Relaxed structures: amorphous Si91Mg9 oxynitride with 70% N

A learned potential made each cell by melting and quenching, and DFT then relaxed it at 0 K.

A cell of the glass, with its volume free (Mg3N40O17Si37), relaxed in r2SCAN+rVV10:
97
Lattice="10.3253 0 0 0 10.3253 0 0 0 10.3253" pbc="T T T"
Si 10.112 5.746 0.029
N 0.988 7.057 0.133
Si 0.267 8.635 0.081
N 2.296 2.128 0.343
N 0.375 4.137 0.345
N 4.707 0.654 0.474
O 5.409 6.991 0.563
O 8.294 3.389 0.704
Si 7.507 4.882 0.653
Si 4.633 5.604 1.022
Si 6.334 0.503 1.076
Si 1.296 0.924 1.103
O 9.243 8.933 1.069
O 10.135 1.618 1.321
N 8.829 5.918 1.307
Si 3.578 1.586 1.354
N 6.025 4.638 1.4
Si 9.776 3.244 1.488
O 6.635 1.863 1.873
N 4.316 2.9 2.087
O 6.621 9.566 2.211
N 2.428 0.617 2.322
Si 5.993 3.248 2.39
N 3.802 5.617 2.558
O 1.811 3.72 2.811
Mg 8.662 9.661 2.804
Si 3.383 3.962 2.986
Si 9.192 6.369 3.003
N 9.664 3.491 3.138
O 9.8 8.027 3.327
N 2.492 8.19 3.394
N 0.474 5.905 3.488
O 5.118 7.784 3.643
Si 2.903 9.911 3.618
N 4.615 0.124 3.749
Si 3.728 6.926 3.69
Si 5.869 9.243 3.713
N 6.907 3.604 3.762
N 8.195 1.008 3.907
Si 0.709 4.255 3.93
Si 8.377 2.669 3.976
Si 0.966 7.48 3.969
N 8 6.16 4.227
N 3.809 3.314 4.53
Si 3.958 1.541 4.744
N 7.192 8.95 4.894
N 2.499 0.487 5.065
Si 7.348 4.591 5.227
N 3.287 6.157 5.202
Si 8.157 0.097 5.31
O 9.75 9.986 5.359
N 8.739 3.383 5.506
N 1.329 4.081 5.507
Si 3.005 4.405 5.637
Si 7.844 7.246 5.584
N 1.117 7.809 5.644
N 4.519 1.335 6.311
N 6.358 3.387 6.374
Si 2.591 7.284 6.38
Si 0.043 8.902 6.371
Si 3.237 0.126 6.615
N 7.442 5.804 6.584
O 7.87 0.967 6.701
Si 7.804 2.624 6.742
N 8.96 7.951 6.706
N 3.555 8.71 6.73
Mg 0.154 3.394 7.022
Si 4.987 2.8 7.105
N 3.847 4.111 7.128
O 0.973 9.736 7.421
N 2.402 6.437 7.887
N 8.512 3.388 8.084
Si 8.006 5.015 8.094
O 5.217 7.117 8.186
Si 4.353 8.49 8.222
N 2.952 0.639 8.279
Si 8.861 7.547 8.345
Si 3.061 4.909 8.373
O 1.707 3.972 8.472
O 5.275 9.792 8.507
Si 1.306 0.395 8.707
O 5.181 2.233 8.657
N 9.402 5.952 8.75
N 0.351 1.812 8.775
N 9.637 8.875 9.039
Si 4.497 0.798 9.088
N 7.435 7.933 9.294
N 6.911 5.284 9.401
Mg 8.654 1.935 9.501
Si 6.196 6.835 9.453
O 3.322 8.302 9.522
Si 2.496 6.911 9.576
Si 1.231 3 9.67
N 3.458 5.455 9.999
Si 8.23 9.239 10.003
N 7.525 0.379 10.223
N 1.242 9.982 10.322

A cell of the glass, with its volume free (Mg4N40O18Si37), relaxed in r2SCAN+rVV10:
99
Lattice="10.4081 0 0 0 10.4081 0 0 0 10.4081" pbc="T T T"
N 3.735 0.439 0.039
Mg 4.244 5.258 0.034
O 9.431 6.358 0.027
Si 4.134 2.044 0.212
Si 0.308 0.149 0.284
O 5.232 8.166 0.306
Si 6.545 9.096 0.263
N 10.14 1.787 0.615
O 0.68 4.209 0.641
Si 7.736 4.086 0.778
N 6.286 4.949 0.987
Si 1.676 5.437 0.977
N 7.586 2.318 1.252
N 2.618 8.498 1.273
N 10.22 9.208 1.3
Si 8.59 8.716 1.478
Si 3.116 10.229 1.55
Si 4.263 8.151 1.638
N 1.711 0.736 1.688
Si 9.476 6.178 1.708
O 4.182 2.298 1.801
N 3.02 4.802 1.758
N 7.187 9.722 1.762
Si 9.083 1.872 1.929
O 8.833 4.67 1.899
N 0.742 6.546 2.012
Si 1.103 8.336 2.188
O 4.725 6.738 2.31
N 4.502 9.666 2.442
Si 5.806 5.436 2.521
N 8.534 7.382 2.59
Si 3.524 3.486 2.672
Si 1.152 1.71 2.898
Si 6.091 9.951 3.136
N 9.901 1.703 3.368
Mg 3.188 5.921 3.516
N 2.215 2.808 3.592
N 4.772 4.373 3.558
N 1.341 9.119 3.624
N 6.824 5.731 3.915
N 6.361 0.902 3.974
Si 7.545 7.316 4.08
N 6.184 8.478 4.116
O 3.528 7.518 4.548
Si 5.941 4.564 4.867
Si 2.21 8.614 4.906
O 2.267 4.943 5.02
Si 5.679 1.737 5.195
Si 4.801 8.46 5.202
N 3.919 2.021 5.35
O 6.549 3.127 5.282
Si 2.554 3.173 5.358
Mg 9.688 1.375 5.51
N 8.364 7.665 5.6
N 3.494 9.601 5.641
N 1.021 7.529 5.698
O 1.048 2.635 5.912
Si 1.624 6.017 6.184
Si 9.958 8.223 6.243
N 5.408 5.236 6.312
Si 3.835 0.694 6.459
N 10.044 9.947 6.484
N 5.469 7.968 6.713
N 5.561 0.773 6.757
N 9.045 3.017 6.823
O 0.459 5.126 6.883
Si 7.202 7.981 6.92
Si 0.187 3.515 7.069
N 3.053 3.697 7.126
N 2.971 6.454 7.08
Si 3.967 5.088 7.246
N 7.655 9.455 7.671
Si 6.297 5.513 7.815
Si 4.159 7.472 7.836
Si 6.697 0.386 7.918
N 2.927 1.044 7.89
Si 9.387 9.672 8.043
N 7.502 6.676 8.066
Si 8.099 3.173 8.187
O 6.731 4.03 8.164
N 9.896 7.958 8.16
Si 2.499 2.674 8.348
N 7.578 1.634 8.643
N 0.819 2.966 8.598
N 4.813 5.922 8.61
N 3.381 8.682 8.599
Si 2.969 10.198 9.074
Si 8.695 7.204 9.221
Mg 1.596 7.8 9.263
O 9.551 0.037 9.432
O 1.441 9.942 9.644
O 6.269 0.044 9.749
N 8.734 3.827 9.7
O 3.2 3.103 9.793
Si 10.325 3.209 10.039
O 5.572 2.465 10.06
O 2.276 6.138 10.062
Si 6.924 1.602 10.206
N 7.949 8.296 10.305

A cell of the glass, with its volume free (Mg4N42O17Si38), relaxed in r2SCAN+rVV10:
101
Lattice="10.2999 0 0 0 10.2999 0 0 0 10.2999" pbc="T T T"
Mg 7.85 8.721 0.03
Mg 3.684 3.672 0.138
N 8.136 4.234 0.133
N 10.167 6.179 0.273
Si 10.285 0.618 0.4
N 2.966 5.951 0.489
N 3.851 1.576 0.647
Si 7.34 2.792 0.579
N 7.431 6.547 0.618
O 1.275 3.671 0.737
Si 8.803 5.492 1.06
Si 1.332 6.462 1.131
N 8.942 10.103 1.091
N 1.596 8.181 1.215
O 5.913 3.076 1.426
O 1.236 0.936 1.459
Si 5.13 9.45 1.47
N 5.193 7.752 1.649
Si 2.869 0.935 1.841
Si 4.009 6.52 1.785
N 8.127 2.18 1.984
Si 6.453 6.694 1.995
O 3.427 3.757 2.08
N 3.544 9.673 2.055
Si 7.977 0.486 2.265
Si 1.422 3.884 2.409
N 5.295 5.476 2.392
N 6.301 10.273 2.398
Si 4.989 3.823 2.469
N 1.213 5.582 2.601
Si 2.406 8.576 2.7
N 8.661 5.01 2.751
O 0.091 3.024 2.954
Si 8.796 3.285 3.095
N 3.143 7.083 3.207
O 7.259 7.069 3.352
O 2.841 1.288 3.474
O 8.096 0.131 3.947
Si 8.513 6.231 4.024
O 5.076 3.298 4.118
N 2.112 3.841 4.054
Si 2.174 5.814 4.092
O 9.655 7.402 4.117
Si 6.375 10.115 4.146
N 1.596 9.109 4.153
Mg 4.88 6.951 4.439
Si 2.151 0.401 4.733
N 8.013 2.922 4.665
N 5.703 8.743 4.745
Si 3.613 3.808 4.92
O 3.761 5.411 4.862
Si 0.566 7.991 5.088
N 0.85 1.346 5.233
N 5.879 1.024 5.321
Si 6.378 2.639 5.302
Si 1.259 2.942 5.313
Mg 9.325 0.639 5.465
N 1.359 6.466 5.543
N 8.114 5.52 5.557
N 0.056 4.064 5.731
O 3.313 0.25 5.893
Si 8.671 3.892 5.966
N 2.818 3.128 6.227
Si 6.092 8.336 6.315
O 10.212 8.94 6.258
O 5.376 6.803 6.41
Si 4.75 0.546 6.635
N 7.751 8.131 6.624
N 6.082 3.453 6.701
Si 0.579 5.346 6.765
Si 8.1 6.498 7.001
N 8.658 0.473 7.403
O 8.673 3.168 7.43
Si 8.948 9.12 7.442
N 5.344 9.412 7.396
N 9.688 6.213 7.579
Si 2.686 3.762 7.776
N 3.555 5.24 7.926
Si 5.222 5.927 7.888
N 4.677 1.584 8.072
N 6.978 5.941 8.149
N 1.137 4.409 8.194
Si 5.88 2.854 8.302
Si 8.631 1.822 8.414
N 4.571 7.241 8.926
N 1.624 7.429 8.929
N 9.16 8.342 8.92
Si 4.765 8.928 8.916
N 2.454 2.522 8.969
Si 10.191 7.038 9.012
Si 3.055 6.448 9.089
Si 3.526 1.176 9.349
N 7.135 2.062 9.32
N 5.503 4.304 9.328
N 3.274 9.714 9.277
Si 0.904 3.167 9.482
N 9.93 2.014 9.617
O 0.76 10.005 9.598
Si 6.951 5.218 9.663
Si 1.865 8.884 9.874
O 5.784 9.458 10.174

A cell of the glass, with its volume free (Mg4N40O18Si37), relaxed in r2SCAN+rVV10:
99
Lattice="10.4174 0 0 0 10.4174 0 0 0 10.4174" pbc="T T T"
Mg 6.127 8.3 0.071
O 3.643 0.35 0.239
Si 2.787 9.328 0.245
N 7.886 1.524 0.252
N 7.178 4.337 0.432
Si 3.559 6.252 0.415
N 3.955 8.007 0.437
Si 8.84 4.834 0.563
Mg 0.897 3.012 0.703
N 1.29 1.179 1.344
Si 7.58 2.854 1.268
N 10.015 5.891 1.304
N 1.493 8.936 1.434
Si 0.303 10.223 1.36
O 5.927 0.144 1.456
N 9.042 3.558 1.836
O 3.949 6.146 1.995
O 6.064 7.726 2.044
O 6.269 2.537 2.219
Si 4.357 7.736 2.17
Si 2.289 1.665 2.525
Si 5.501 1.168 2.622
O 2.052 3.345 2.627
O 3.887 1.357 2.69
N 9.789 10.393 2.812
Si 10.112 6.414 2.928
N 8.968 7.765 2.883
Si 1.808 8.321 3.048
Si 7.271 7.643 3.2
N 3.466 8.676 3.193
N 1.412 6.618 3.325
Si 9.051 3.762 3.571
O 7.16 9.141 3.88
Si 10.307 1.019 4.113
O 7.706 3.063 4.099
N 9.368 5.358 4.106
Si 9.45 9.093 4.119
N 1.764 1.355 4.184
N 10.205 2.742 4.192
Si 1.425 3.128 4.188
N 5.817 0.915 4.334
N 6.863 6.382 4.317
O 4.084 5.759 4.39
N 0.819 8.943 4.384
Mg 3.331 10.385 4.455
Si 2.459 6.015 4.634
Si 6.536 2.399 4.98
N 1.919 4.43 5.139
Si 5.523 5.538 5.084
Si 6.264 9.748 5.092
N 9.224 0.198 5.205
Si 8.412 6.378 5.203
O 4.943 8.812 5.163
O 9.057 7.864 5.346
N 5.799 3.858 5.604
N 2.5 7.245 5.88
Si 1.341 8.645 6.003
Si 3.845 8.295 6.299
N 2.682 9.698 6.286
N 7.097 1.896 6.503
O 5.391 6.36 6.521
Si 8.242 0.498 6.605
N 7.015 9.672 6.611
Si 1.562 4.256 6.814
N 8.066 5.877 6.819
O 0.906 2.744 6.962
Mg 4.399 3.051 7.12
Si 7.251 3.515 7.056
O 0.435 5.409 7.178
O 0.317 8.866 7.283
N 8.897 3.576 7.371
N 2.956 4.354 7.706
Si 6.545 6.137 7.703
Si 9.353 5.153 7.765
N 4.506 8.88 7.751
N 9.194 0.88 7.943
Si 10.029 2.408 7.91
Si 3.25 10.115 7.871
Si 6.206 8.997 8.048
N 3.692 1.306 8.052
N 6.295 4.404 8.197
N 6.629 7.435 8.709
Si 0.484 9.108 8.933
N 2.138 9.494 9.085
Si 2.956 4.452 9.347
N 6.433 9.971 9.374
N 9.52 5.299 9.454
O 0.282 7.621 9.506
N 10.243 2.472 9.569
Si 9.257 1.078 9.697
Si 3.774 1.687 9.688
Si 5.833 4.039 9.829
N 5.373 2.319 10.002
N 4.448 5.045 10.011
O 2.742 2.957 10.095
N 2.022 5.644 10.228
Si 0.373 6.219 10.212
N 9.987 10.025 10.175
Si 6.36 0.841 10.348

A cell of the glass, with its volume free (Mg4N42O17Si38), relaxed in r2SCAN+rVV10:
101
Lattice="10.4338 0 0 0 10.4338 0 0 0 10.4338" pbc="T T T"
Si 2.486 10.057 0.034
Si 2.028 5.13 0.063
N 2.536 6.852 0.2
N 5.17 5.481 0.467
N 9.397 7.877 0.455
N 6.278 2.933 0.605
Mg 5.157 1.363 0.747
O 0.055 2.363 0.857
Si 6.009 6.896 0.987
N 5.756 9.813 0.986
Si 0.019 4.025 1.061
Si 5.434 4.059 1.455
N 3.016 9.374 1.498
N 1.601 4.594 1.606
Si 2.996 7.638 1.655
O 4.072 3.236 1.827
N 7.502 6.708 1.914
O 4.73 7.606 1.88
N 9.129 4.254 2.014
Si 8.858 7.827 2.137
Si 4.671 9.553 2.229
Si 2.688 3.736 2.564
Si 7.856 5.156 2.625
O 4.973 0.889 2.665
O 6.327 4.557 2.695
O 8.454 9.223 2.877
O 1.931 2.429 3.034
N 2.191 7.426 3.134
O 9.879 7.099 3.219
Mg 3.226 1.15 3.528
O 7.287 2.168 3.636
N 3.364 4.864 3.626
Mg 8.976 3.012 3.655
N 3.977 9.349 3.913
Si 6.079 1.252 3.968
Si 2.288 8.899 4.128
O 1.625 0.144 4.161
Si 2.195 6.026 4.164
N 8.291 5.24 4.302
N 0.767 5.088 4.483
Si 7.941 9.211 4.486
Si 9.772 6.128 4.556
N 6.512 10.157 4.602
O 5.6 6.04 4.659
Si 4.323 5.158 5.008
N 4.707 1.344 5.102
N 7.621 7.772 5.107
Si 7.107 6.267 5.184
Si 4.918 9.957 5.248
Si 1.092 1.288 5.287
O 9.24 9.865 5.328
N 10.178 2.521 5.406
O 1.581 8.384 5.439
N 2.267 2.516 5.634
N 3.096 6.19 5.642
Si 1.084 3.829 5.672
N 4.747 3.898 6.109
Si 3.915 2.364 6.219
N 9.823 6.534 6.24
O 7.27 2.858 6.424
O 0.866 0.318 6.604
Si 8.862 2.552 6.718
N 7.161 5.504 6.724
N 4.273 9.522 6.706
Si 9.74 10.163 6.843
Si 6.264 4.073 6.942
Mg 2.215 9.209 7.03
N 1.521 4.573 7.215
Si 2.548 5.97 7.201
Si 8.766 5.559 7.271
N 8.778 0.988 7.423
N 9.395 3.95 7.564
Si 10.34 7.401 7.638
N 3.861 1.662 7.858
N 1.639 7.278 7.945
N 10.01 9.024 8.08
Si 4.507 10.398 8.109
N 3.897 6.289 8.331
Si 0.46 3.927 8.437
N 5.871 4.087 8.592
N 9.159 6.578 8.563
N 6.082 0.101 8.833
Si 7.707 0.875 8.779
N 1.131 2.368 8.795
Si 2.874 2.444 9.067
Si 2.957 7.537 9.085
N 3.288 9.299 9.106
O 7.916 2.435 9.187
Si 4.621 5.03 9.29
N 3.196 4.078 9.621
Si 7.056 3.675 9.796
N 0.435 4.774 9.916
Si 9.746 9.298 9.874
N 8.268 10.15 9.912
Si 8.292 6.721 9.998
N 6.741 7.655 10.027
O 7.877 5.088 10.102
Si 6.684 9.397 10.121
Si 0.942 1.501 10.275
N 0.726 10.22 10.336
N 2.781 1.325 10.431

A cell of the glass, with its volume free (Mg3N42O18Si39), relaxed in r2SCAN+rVV10:
102
Lattice="10.4217 0 0 0 10.4217 0 0 0 10.4217" pbc="T T T"
O 6.611 7.975 0.067
N 0.088 1.063 0.219
N 6.818 5.251 0.155
N 3.391 9.201 0.169
Si 10.24 9.488 0.309
N 0.899 8.138 0.356
Si 4.133 0.285 0.5
Si 0.447 6.441 0.606
N 5.736 0.5 0.848
O 1.746 3.338 0.752
Si 5.244 4.847 0.813
Si 6.966 6.75 1.11
Si 2.339 8.401 1.214
Si 3.511 2.979 1.32
N 3.169 1.305 1.507
N 8.219 1.267 1.594
O 3.044 7.017 1.625
N 9.565 9.333 1.861
O 5.432 6.378 1.977
Si 0.936 4.055 2.14
N 0.435 5.624 2.082
Si 6.71 0.644 2.216
N 4.728 3.9 2.197
N 8.086 6.989 2.31
O 9.959 3.264 2.487
Si 9.469 1.71 2.708
N 1.944 9.16 2.688
Si 2.172 1.417 2.886
Si 4.026 6.741 2.854
N 0.556 0.902 2.995
Si 8.498 8.492 2.952
Si 0.315 9.613 3.047
N 2.261 3.207 3.067
N 7.056 9.595 3.185
O 7.217 4.112 3.308
Mg 8.84 5.265 3.294
O 5.963 1.714 3.365
Si 5.833 3.398 3.428
N 3.287 5.637 3.897
N 3.942 8.03 4.127
Si 2.844 9.364 4.124
N 3.038 0.739 4.218
O 8.8 1.469 4.18
N 9.875 8.682 4.232
Si 3.038 4.055 4.406
Si 6.327 9.093 4.645
N 4.691 3.505 4.961
Mg 4.775 1.449 5.218
Si 3.267 6.739 5.24
N 9.59 5.134 5.331
N 6.997 7.762 5.25
N 1.744 9.507 5.485
Si 1.961 0.785 5.633
N 1.514 6.898 5.621
N 5.465 10.09 5.636
O 0.562 1.609 5.711
Si 9.327 1.579 5.708
N 1.908 4.097 5.741
Si 0.445 8.332 5.656
N 6.834 5.114 5.882
Si 0.675 5.393 6.01
N 4.574 6.178 6.198
Si 8.359 4.52 6.333
Si 5.301 4.564 6.298
Si 6.31 6.713 6.308
N 8.361 2.808 6.42
N 3.044 1.654 6.74
N 8.847 0.506 6.927
O 10 8.491 7.059
Si 2.215 3.245 7.231
Si 5.893 10.011 7.259
O 6.144 1.249 7.546
Si 7.809 1.72 7.645
N 0.571 5.447 7.761
Si 8.914 9.491 7.83
N 7.25 9.203 7.904
N 5.619 4.127 8.034
N 2.958 4.527 8.101
N 8.369 4.856 8.059
N 6.475 6.724 8.073
Si 2.705 1.021 8.33
N 4.885 9.052 8.332
O 2.238 9.897 8.275
O 2.705 7.347 8.419
N 1.56 2.265 8.561
Si 2.012 5.884 8.587
Si 6.876 5.224 8.768
Si 9.765 5.051 8.917
Si 6.317 8.172 8.887
Si 3.305 8.777 8.888
Si 4.285 4.387 9.062
N 7.883 1.951 9.292
O 3.957 1.022 9.378
N 9.124 9.751 9.533
Mg 5.874 1.891 9.621
O 10.1 3.7 9.796
Si 0.725 2.501 10.015
O 9.561 6.236 10.044
O 1.631 5.727 10.137
O 4.348 5.71 10.066
Si 8.756 1.007 10.33
N 4.491 3.316 10.345
